Relaxed point defects in Sr2PdGa3 (P-6m2)

Each is one defect in a periodic cell, named by the atoms that it adds and removes. Nearby atoms may have rearranged, and its site needn't be the most stable one. Unless it was free, the lattice is the bulk crystal's, which may come from another functional.

One Sr vacancy (Ga27Pd9Sr17), relaxed in r2SCAN:
53
Lattice="0 0 9.3315 12.9832 0 0 -6.4916 11.2438 0" pbc="T T T"
Ga 2.066 1.193 0.013
Ga 10.917 1.193 0.013
Ga 6.492 1.289 0.017
Pd 4.264 2.462 0.044
Pd 8.719 2.462 0.044
Ga 0 5.045 0.007
Ga 4.362 4.977 0.017
Ga 8.621 4.977 0.017
Pd -2.192 6.231 0.002
Pd 2.192 6.231 0.002
Pd 6.492 6.32 0.044
Ga -2.123 8.721 0.007
Ga 2.123 8.721 0.007
Ga 6.492 8.858 0.013
Pd 0 10.026 0.002
Sr 4.287 0.001 2.275
Sr 8.696 0.001 2.275
Sr -2.144 3.712 2.275
Sr 2.144 3.712 2.275
Sr 6.492 3.748 2.29
Sr -4.349 7.53 2.275
Sr 0 7.496 2.282
Sr 4.349 7.53 2.275
Ga -2.167 6.245 4.647
Ga 2.167 6.245 4.647
Ga 0 9.998 4.647
Ga 2.162 1.248 4.685
Ga 6.492 1.246 4.659
Ga 10.821 1.248 4.685
Ga 0 2.482 4.664
Ga 4.32 2.494 4.679
Ga 8.663 2.494 4.679
Ga 0 4.989 4.664
Ga 4.325 4.999 4.659
Ga 8.658 4.999 4.659
Ga 6.492 6.255 4.679
Ga -2.171 8.749 4.664
Ga 2.171 8.749 4.664
Ga 6.492 8.747 4.685
Ga -4.342 10.003 4.664
Ga 4.342 10.003 4.664
Sr 0 0 6.991
Sr 0 7.496 7.031
Sr 4.336 0 7.074
Sr 8.647 0 7.074
Sr 6.492 3.748 7.059
Sr -2.168 3.755 7.074
Sr 2.168 3.755 7.074
Sr -4.323 7.489 7.074
Sr 4.323 7.489 7.074
Pd 0 2.558 9.245
Pd -4.276 9.965 9.245
Pd 4.276 9.965 9.245

One Pd vacancy (Ga27Pd8Sr18, net moment 1.6 μB), relaxed in r2SCAN:
53
Lattice="0 0 9.3315 12.9832 0 0 -6.4916 11.2438 0" pbc="T T T"
Ga 2.203 1.227 0
Ga 6.492 1.245 0
Ga 10.78 1.227 0
Pd 4.331 2.5 0
Pd 8.652 2.5 0
Ga 0 5.042 0
Ga 4.318 4.992 0
Ga 8.665 4.992 0
Pd -2.167 6.249 0
Pd 2.167 6.249 0
Pd 6.492 6.247 0
Ga -2.16 8.747 0
Ga 2.16 8.747 0
Ga 6.492 8.756 0
Pd -4.328 9.99 0
Pd 0 9.994 0
Pd 4.328 9.99 0
Sr 4.327 0 2.288
Sr 8.656 0 2.288
Sr 6.492 3.747 2.266
Sr 2.175 3.754 2.267
Sr 10.808 3.754 2.267
Sr -4.327 7.496 2.266
Sr 0 7.495 2.288
Sr 4.327 7.496 2.266
Sr 6.492 11.231 2.267
Ga 2.159 1.252 4.666
Ga 6.492 1.254 4.666
Ga 10.824 1.252 4.666
Ga 0 2.499 4.666
Ga 4.328 2.505 4.666
Ga 8.656 2.505 4.666
Ga 0 4.992 4.666
Ga 4.33 4.998 4.666
Ga 8.654 4.998 4.666
Ga -2.169 6.243 4.666
Ga 2.169 6.243 4.666
Ga 6.492 6.247 4.666
Ga -2.168 8.743 4.666
Ga 2.168 8.743 4.666
Ga 6.492 8.743 4.666
Ga -4.333 9.992 4.666
Ga 0 9.994 4.666
Ga 4.333 9.992 4.666
Sr 4.327 0 7.043
Sr 8.656 0 7.043
Sr 0 7.495 7.043
Sr 6.492 3.747 7.065
Sr 2.175 3.754 7.064
Sr 10.808 3.754 7.064
Sr -4.327 7.496 7.065
Sr 4.327 7.496 7.065
Sr 6.492 11.231 7.064

One Ga vacancy (Ga26Pd9Sr18), relaxed in r2SCAN:
53
Lattice="0 0 9.3315 12.9832 0 0 -6.4916 11.2438 0" pbc="T T T"
Ga 6.504 1.229 0
Ga 10.807 1.229 0
Pd 8.655 2.498 0
Pd -0.101 2.557 0
Pd 4.428 2.557 0
Ga 0.011 5.018 0
Ga 4.316 5.018 0
Ga 8.655 4.997 0
Pd -2.163 6.247 0
Pd 2.164 6.246 0
Pd 6.491 6.247 0
Ga -2.14 8.745 0
Ga 2.164 8.745 0
Ga 6.468 8.745 0
Pd -4.328 9.878 0
Pd 0 9.995 0
Pd 4.328 9.995 0
Sr 0.036 0.021 2.215
Sr 4.291 0.021 2.215
Sr -2.151 3.74 2.242
Sr 2.164 3.706 2.215
Sr 6.479 3.74 2.242
Sr -4.328 7.511 2.242
Sr 0.002 7.497 2.274
Sr 4.326 7.497 2.274
Sr 2.164 11.242 2.274
Ga 2.164 1.249 4.666
Ga 6.486 1.248 4.666
Ga 10.825 1.248 4.666
Ga 0.008 2.494 4.666
Ga 4.32 2.494 4.666
Ga 8.655 2.501 4.666
Ga 0.004 4.993 4.666
Ga 4.323 4.993 4.666
Ga 8.655 4.997 4.666
Ga -2.166 6.245 4.666
Ga 2.164 6.234 4.666
Ga 6.494 6.245 4.666
Ga 2.164 8.745 4.666
Ga -2.166 8.751 4.666
Ga 6.493 8.751 4.666
Ga -4.328 10.004 4.666
Ga -0.011 10.001 4.666
Ga 4.339 10.001 4.666
Sr 0.036 0.021 7.116
Sr 4.291 0.021 7.116
Sr -2.151 3.74 7.089
Sr 2.164 3.706 7.116
Sr 6.479 3.74 7.089
Sr -4.328 7.511 7.089
Sr 0.002 7.497 7.058
Sr 4.326 7.497 7.058
Sr 2.164 11.242 7.058
